Relaxed surfaces of ScPtGe (Pnma)

Miller indices refer to the conventional cell with roughly a = 6.7 Å, b = 4.2 Å, c = 7.5 Å. A slab's termination, or an adsorbate's site, needn't be the most stable one. Unless it was free, the lattice is the bulk crystal's, which may come from another functional.

A (101) slab (8 Ge, 8 Pt and 8 Sc atoms), relaxed in RPBE:
24
Lattice="4.2856 0 0 0 10.0936 0 0 0 22.891" pbc="T T F"
Ge 1.071 0.178 7.455
Sc 3.214 2.062 7.592
Sc 1.071 7.195 7.699
Ge 1.071 3.968 7.768
Pt 3.214 5.206 7.857
Pt 3.214 9.266 8.303
Ge 3.214 7.054 9.534
Pt 1.071 2.072 9.604
Ge 3.214 0.978 10.356
Sc 3.214 3.975 10.393
Sc 1.071 9.061 10.398
Pt 1.071 6.149 10.508
Pt 3.214 9.576 12.383
Sc 1.071 1.656 12.498
Ge 1.071 4.653 12.535
Sc 3.214 6.664 12.493
Pt 3.214 3.559 13.287
Ge 1.071 8.671 13.357
Pt 1.071 6.458 14.588
Pt 1.071 0.425 15.034
Ge 3.214 1.663 15.123
Sc 3.214 8.53 15.192
Sc 1.071 3.569 15.299
Ge 3.214 5.453 15.437

A (101) slab with H added as an adsorbate (16 Ge, 1 H, 16 Pt and 16 Sc atoms), relaxed in RPBE with the first 24 atoms held:
49
Lattice="8.5713 0 0 0 10.0936 0 0 0 22.891" pbc="T T F"
Ge 1.071 0.178 6.205
Ge 5.357 0.178 6.205
Sc 3.214 2.062 6.342
Sc 7.5 2.062 6.342
Sc 1.071 7.195 6.449
Sc 5.357 7.195 6.449
Ge 1.071 3.968 6.518
Ge 5.357 3.968 6.518
Pt 3.214 5.206 6.607
Pt 7.5 5.206 6.607
Pt 3.214 9.266 7.053
Pt 7.5 9.266 7.053
Ge 3.214 7.054 8.284
Ge 7.5 7.054 8.284
Pt 1.071 2.072 8.354
Pt 5.357 2.072 8.354
Ge 3.214 0.978 9.106
Ge 7.5 0.978 9.106
Sc 3.214 3.975 9.143
Sc 7.5 3.975 9.143
Sc 1.071 9.061 9.148
Sc 5.357 9.061 9.148
Pt 1.071 6.149 9.258
Pt 5.357 6.149 9.258
Sc 1.072 1.636 11.202
Sc 5.354 1.661 11.2
Pt 3.214 9.652 11.21
Pt 7.507 9.661 11.217
Ge 1.071 4.643 11.262
Ge 5.357 4.676 11.278
Sc 3.198 6.687 11.257
Sc 7.518 6.692 11.256
Pt 3.214 3.599 12.044
Pt 7.497 3.604 12.044
Ge 5.361 8.626 12.098
Ge 1.075 8.707 12.132
Pt 1.073 6.444 13.303
Pt 5.36 6.443 13.361
Ge 3.165 1.48 13.475
Ge 7.542 1.482 13.47
Pt 5.355 0.409 13.781
Sc 1.074 3.472 14
Sc 5.35 3.53 13.979
Sc 3.199 8.518 14.033
Sc 7.525 8.525 14.04
Pt 1.08 0.326 14.144
Ge 3.202 5.425 14.192
Ge 7.514 5.421 14.188
H 0.817 9.248 15.314

A (101) slab with CH3 added as an adsorbate (1 C, 16 Ge, 3 H, 16 Pt and 16 Sc atoms), relaxed in RPBE with the first 24 atoms held:
52
Lattice="8.5713 0 0 0 10.0936 0 0 0 22.891" pbc="T T F"
Ge 1.071 0.178 6.205
Ge 5.357 0.178 6.205
Sc 3.214 2.062 6.342
Sc 7.5 2.062 6.342
Sc 1.071 7.195 6.449
Sc 5.357 7.195 6.449
Ge 1.071 3.968 6.518
Ge 5.357 3.968 6.518
Pt 3.214 5.206 6.607
Pt 7.5 5.206 6.607
Pt 3.214 9.266 7.053
Pt 7.5 9.266 7.053
Ge 3.214 7.054 8.284
Ge 7.5 7.054 8.284
Pt 1.071 2.072 8.354
Pt 5.357 2.072 8.354
Ge 3.214 0.978 9.106
Ge 7.5 0.978 9.106
Sc 3.214 3.975 9.143
Sc 7.5 3.975 9.143
Sc 1.071 9.061 9.148
Sc 5.357 9.061 9.148
Pt 1.071 6.149 9.258
Pt 5.357 6.149 9.258
Pt 7.5 9.542 11.137
Pt 3.214 9.595 11.112
Sc 7.5 6.659 11.245
Sc 1.06 1.631 11.256
Sc 5.369 1.631 11.255
Ge 1.072 4.621 11.259
Ge 5.356 4.621 11.259
Sc 3.214 6.677 11.274
Pt 3.214 3.54 12.014
Pt 7.5 3.551 12.047
Ge 1.115 8.634 12.127
Ge 5.314 8.633 12.126
Pt 1.061 6.405 13.309
Pt 5.366 6.405 13.309
Pt 1.056 0.428 13.74
Pt 5.372 0.43 13.738
Ge 3.214 1.663 13.831
Ge 7.5 1.685 13.944
Sc 7.5 8.527 13.918
Sc 1.057 3.539 14.068
Sc 5.372 3.539 14.069
Ge 3.214 5.389 14.121
Ge 7.5 5.439 14.212
Sc 3.217 8.545 14.272
C 3.237 8.531 16.481
H 2.521 7.786 16.875
H 4.237 8.255 16.863
H 2.976 9.51 16.916

A (101) slab with CH3 added as an adsorbate (1 C, 16 Ge, 3 H, 16 Pt and 16 Sc atoms), relaxed in RPBE with the first 24 atoms held:
52
Lattice="8.5713 0 0 0 10.0936 0 0 0 22.891" pbc="T T F"
Ge 1.071 0.178 6.205
Ge 5.357 0.178 6.205
Sc 3.214 2.062 6.342
Sc 7.5 2.062 6.342
Sc 1.071 7.195 6.449
Sc 5.357 7.195 6.449
Ge 1.071 3.968 6.518
Ge 5.357 3.968 6.518
Pt 3.214 5.206 6.607
Pt 7.5 5.206 6.607
Pt 3.214 9.266 7.053
Pt 7.5 9.266 7.053
Ge 3.214 7.054 8.284
Ge 7.5 7.054 8.284
Pt 1.071 2.072 8.354
Pt 5.357 2.072 8.354
Ge 3.214 0.978 9.106
Ge 7.5 0.978 9.106
Sc 3.214 3.975 9.143
Sc 7.5 3.975 9.143
Sc 1.071 9.061 9.148
Sc 5.357 9.061 9.148
Pt 1.071 6.149 9.258
Pt 5.357 6.149 9.258
Sc 1.076 1.632 11.208
Sc 5.341 1.659 11.194
Pt 3.212 9.632 11.204
Pt 7.531 9.674 11.225
Ge 1.069 4.647 11.264
Ge 5.345 4.672 11.271
Sc 3.199 6.686 11.253
Sc 7.524 6.701 11.26
Pt 7.488 3.616 12.032
Pt 3.204 3.582 12.053
Ge 5.381 8.63 12.085
Ge 1.079 8.732 12.198
Pt 1.078 6.444 13.297
Pt 5.364 6.432 13.347
Ge 7.555 1.49 13.434
Ge 3.134 1.458 13.482
Pt 5.354 0.432 13.769
Sc 1.076 3.501 14.004
Sc 5.331 3.519 13.965
Sc 3.262 8.505 14.003
Sc 7.501 8.538 14.072
Pt 1.085 0.327 14.233
Ge 3.204 5.435 14.205
Ge 7.516 5.417 14.185
C 0.157 9.358 15.942
H 0.257 8.251 16.01
H 7.661 9.64 16.119
H 0.687 9.748 16.818

A (101) slab with CH3 added as an adsorbate (1 C, 16 Ge, 3 H, 16 Pt and 16 Sc atoms), relaxed in RPBE with the first 24 atoms held:
52
Lattice="8.5713 0 0 0 10.0936 0 0 0 22.891" pbc="T T F"
Ge 1.071 0.178 6.205
Ge 5.357 0.178 6.205
Sc 3.214 2.062 6.342
Sc 7.5 2.062 6.342
Sc 1.071 7.195 6.449
Sc 5.357 7.195 6.449
Ge 1.071 3.968 6.518
Ge 5.357 3.968 6.518
Pt 3.214 5.206 6.607
Pt 7.5 5.206 6.607
Pt 3.214 9.266 7.053
Pt 7.5 9.266 7.053
Ge 3.214 7.054 8.284
Ge 7.5 7.054 8.284
Pt 1.071 2.072 8.354
Pt 5.357 2.072 8.354
Ge 3.214 0.978 9.106
Ge 7.5 0.978 9.106
Sc 3.214 3.975 9.143
Sc 7.5 3.975 9.143
Sc 1.071 9.061 9.148
Sc 5.357 9.061 9.148
Pt 1.071 6.149 9.258
Pt 5.357 6.149 9.258
Sc 1.072 1.639 11.201
Sc 5.357 1.663 11.198
Pt 3.209 9.663 11.225
Pt 7.506 9.663 11.226
Ge 1.071 4.634 11.253
Ge 5.357 4.678 11.276
Sc 3.203 6.694 11.26
Sc 7.511 6.694 11.26
Pt 3.22 3.608 12.052
Pt 7.494 3.608 12.052
Ge 5.357 8.65 12.117
Ge 1.071 8.716 12.152
Pt 1.071 6.431 13.271
Ge 3.159 1.466 13.445
Ge 7.554 1.466 13.445
Pt 5.357 6.447 13.35
Pt 5.357 0.422 13.819
Sc 1.071 3.473 13.988
Sc 5.357 3.527 13.982
Sc 3.194 8.53 14.046
Sc 7.52 8.531 14.046
Pt 1.071 0.331 14.19
Ge 3.2 5.43 14.196
Ge 7.514 5.429 14.196
C 1.068 9.078 15.907
H 0.214 8.376 16.066
H 1.92 8.373 16.066
H 1.068 9.746 16.778

A (101) slab (16 Ge, 16 Pt and 16 Sc atoms), relaxed in RPBE with the first 24 atoms held:
48
Lattice="8.5713 0 0 0 10.0936 0 0 0 22.891" pbc="T T F"
Ge 1.071 0.178 6.205
Ge 5.357 0.178 6.205
Sc 3.214 2.062 6.342
Sc 7.5 2.062 6.342
Sc 1.071 7.195 6.449
Sc 5.357 7.195 6.449
Ge 1.071 3.968 6.518
Ge 5.357 3.968 6.518
Pt 3.214 5.206 6.607
Pt 7.5 5.206 6.607
Pt 3.214 9.266 7.053
Pt 7.5 9.266 7.053
Ge 3.214 7.054 8.284
Ge 7.5 7.054 8.284
Pt 1.071 2.072 8.354
Pt 5.357 2.072 8.354
Ge 3.214 0.978 9.106
Ge 7.5 0.978 9.106
Sc 3.214 3.975 9.143
Sc 7.5 3.975 9.143
Sc 1.071 9.061 9.148
Sc 5.357 9.061 9.148
Pt 1.071 6.149 9.258
Pt 5.357 6.149 9.258
Pt 3.214 9.569 11.128
Pt 7.499 9.573 11.13
Sc 1.074 1.654 11.25
Sc 5.354 1.653 11.252
Ge 1.072 4.647 11.283
Ge 5.356 4.647 11.283
Sc 3.213 6.664 11.255
Sc 7.5 6.664 11.255
Pt 3.215 3.56 12.043
Pt 7.499 3.564 12.04
Ge 1.071 8.662 12.105
Ge 5.357 8.66 12.105
Pt 1.071 6.456 13.331
Pt 5.357 6.453 13.331
Pt 1.074 0.413 13.78
Pt 5.355 0.41 13.78
Ge 3.215 1.674 13.896
Ge 7.499 1.667 13.871
Sc 3.214 8.555 13.942
Sc 7.501 8.554 13.942
Sc 1.072 3.564 14.065
Sc 5.356 3.566 14.066
Ge 3.213 5.452 14.193
Ge 7.5 5.452 14.192
